Relaxed structures: P63mc ZnO(10-10) on R-3m Ca2Pt3O8(0001)

2 cells of ZnO(10-10) on 1 of Ca2Pt3O8(0001), with [1-213] along [1-210]; the film is strained by +3.7% and −3.7% in the plane and +0.3% along its normal. The learned potential PET-MAD placed the film on the substrate, for up to three pairs of terminations. DFT then relaxed up to 6 Å on each side of the interface, with the rest of the substrate held and the rest of the film rigid, and the same atoms of each slab alone.

The interface (10 Ca, 72 O, 15 Pt and 32 Zn atoms), relaxed in r2SCAN+rVV10:
129
Lattice="6.2275 0 0 -3.1138 5.3932 0 0 0 60.48" pbc="T T F"
Ca 6.223 0.005 7.309
O 1.746 1.011 7.954
O 4.475 1.016 7.95
O 3.114 3.379 7.953
O 0.001 3.599 8.029
Pt 3.113 0.012 9.018
Pt 1.563 2.697 9.018
Pt 4.664 2.698 9.018
O 3.111 1.802 10.007
O -0.001 1.978 10.093
O -1.403 4.41 10.097
O 1.402 4.41 10.094
Ca 0 0.002 11.278
Ca 0 3.596 11.884
O 0 1.61 13.031
O -1.72 4.588 13.031
O 1.72 4.588 13.031
O 3.114 1.798 13.159
Pt 1.557 0.899 14.123
Pt 4.671 0.899 14.123
Pt 3.114 3.595 14.123
O 0 0 15.086
O 3.114 0.188 15.214
O 1.72 2.603 15.214
O 4.508 2.603 15.214
Ca 0 3.595 16.348
Ca 3.114 1.798 17.001
O -1.394 2.791 18.134
O 1.394 2.791 18.134
O 0 5.205 18.134
O 0 0 18.262
Pt 0 1.798 19.226
Pt -1.557 4.494 19.226
Pt 1.557 4.494 19.226
O 0 3.595 20.19
O 1.394 0.805 20.317
O 4.833 0.805 20.317
O 3.114 3.783 20.317
Ca 3.114 1.798 21.451
Ca 0 0 22.104
O 1.72 0.993 23.237
O 4.508 0.993 23.237
O 3.114 3.408 23.237
O 0 3.595 23.365
Pt 3.114 0 24.329
Pt -1.557 2.697 24.329
Pt 1.557 2.697 24.329
O 3.114 1.798 25.293
O 0 1.986 25.42
O -1.394 4.4 25.42
O 1.394 4.4 25.42
Ca 6.215 0.007 26.556
Ca -0.007 3.599 27.186
O -1.723 4.59 28.293
O -0.046 1.619 28.37
O 1.688 4.622 28.37
O 3.155 1.773 28.465
Pt 1.564 0.891 29.391
Pt 3.123 3.592 29.391
Pt 4.658 0.906 29.506
O 1.831 2.538 30.443
O -3.073 5.369 30.375
O 3.037 0.21 30.567
O 4.45 2.657 30.567
Ca 0.158 3.503 31.289
Zn 2.116 0.698 32.513
Zn 3.566 3.209 32.512
O 0.463 1.642 32.734
O 1.922 4.17 32.734
O -1.088 4.222 33.328
Zn 5.301 0.534 33.436
O 3.576 1.529 33.518
Zn 0.662 3.212 33.879
O 5.957 0.155 35.345
Zn -1.684 4.566 35.266
Zn 3.045 1.835 35.383
O 1.347 2.816 35.588
O 2.841 0.114 36.315
O 4.434 2.872 36.315
Zn -0.128 1.808 36.376
Zn 1.482 4.597 36.376
Zn 2.266 0.485 38.183
O 0.549 1.481 38.176
Zn 3.822 3.181 38.183
O 2.106 4.177 38.176
Zn 5.38 0.486 39.15
Zn 0.71 3.183 39.15
O 3.662 1.479 39.156
O -1.009 4.176 39.156
O 5.998 0.132 40.984
Zn 3.044 1.833 40.991
O 1.328 2.829 40.984
Zn -1.627 4.529 40.991
O 2.883 0.131 41.964
Zn -0.069 1.835 41.957
O 4.44 2.828 41.964
Zn 1.488 4.531 41.957
Zn 2.266 0.485 43.798
O 0.549 1.481 43.792
Zn 3.822 3.181 43.798
O 2.106 4.177 43.792
Zn 5.38 0.486 44.765
O 3.662 1.479 44.771
Zn 0.71 3.183 44.765
O -1.009 4.176 44.771
O 5.998 0.132 46.599
Zn 3.044 1.833 46.606
O 1.328 2.829 46.599
Zn -1.627 4.529 46.606
O 2.883 0.131 47.579
Zn -0.069 1.835 47.573
O 4.44 2.828 47.579
Zn 1.488 4.531 47.573
Zn 2.282 0.48 49.432
O 0.566 1.474 49.396
Zn 3.839 3.177 49.432
O 2.123 4.171 49.396
Zn 5.364 0.501 50.307
Zn 0.694 3.198 50.307
O 3.666 1.48 50.394
O -1.004 4.177 50.394
O 6.002 0.137 52.189
O 1.331 2.833 52.189
Zn 3.034 1.847 52.321
Zn -1.637 4.544 52.321
Zn -0.251 1.948 52.811
Zn 1.306 4.645 52.811
O 2.866 0.147 53.158
O 4.423 2.844 53.158

The strained slab of P63mc ZnO(10-10) alone (32 O and 32 Zn atoms), relaxed in r2SCAN+rVV10:
64
Lattice="6.2275 0 0 -3.1138 5.3932 0 0 0 33.6" pbc="T T F"
O 0.524 1.496 6.519
O 2.081 4.192 6.52
Zn 2.077 0.599 6.868
Zn 3.635 3.296 6.868
Zn 5.362 0.5 7.357
Zn 0.691 3.196 7.357
O 3.658 1.484 7.49
O -1.013 4.181 7.49
O 5.994 0.132 9.284
O 1.323 2.828 9.283
Zn 3.02 1.848 9.372
Zn -1.65 4.545 9.373
Zn -0.061 1.829 10.246
Zn 1.496 4.525 10.246
O 2.892 0.125 10.283
O 4.449 2.822 10.283
Zn 2.258 0.484 12.106
O 0.542 1.481 12.099
Zn 3.815 3.181 12.106
O 2.099 4.177 12.099
Zn 5.373 0.486 13.072
O 3.655 1.479 13.079
Zn 0.703 3.183 13.072
O -1.016 4.176 13.079
O 5.991 0.132 14.907
Zn 3.037 1.833 14.914
O 1.32 2.829 14.907
Zn -1.634 4.529 14.914
O 2.876 0.131 15.886
Zn -0.076 1.834 15.88
O 4.433 2.827 15.886
Zn 1.481 4.531 15.88
Zn 2.258 0.484 17.721
O 0.542 1.481 17.715
Zn 3.815 3.181 17.721
O 2.099 4.177 17.715
Zn 5.373 0.486 18.688
O 3.655 1.479 18.694
Zn 0.703 3.183 18.688
O -1.016 4.176 18.694
O 5.991 0.132 20.522
Zn 3.037 1.833 20.529
O 1.32 2.829 20.522
Zn -1.634 4.529 20.529
O 2.876 0.131 21.502
Zn -0.076 1.834 21.495
O 4.433 2.827 21.502
Zn 1.481 4.531 21.495
O 0.559 1.474 23.319
O 2.115 4.171 23.319
Zn 2.275 0.48 23.355
Zn 3.832 3.177 23.355
Zn 5.357 0.501 24.229
Zn 0.686 3.198 24.229
O 3.659 1.48 24.317
O -1.012 4.176 24.317
O 5.994 0.137 26.112
O 1.324 2.833 26.112
Zn 3.026 1.847 26.244
Zn -1.644 4.544 26.244
Zn -0.258 1.948 26.734
Zn 1.299 4.645 26.734
O 2.859 0.147 27.081
O 4.415 2.844 27.081
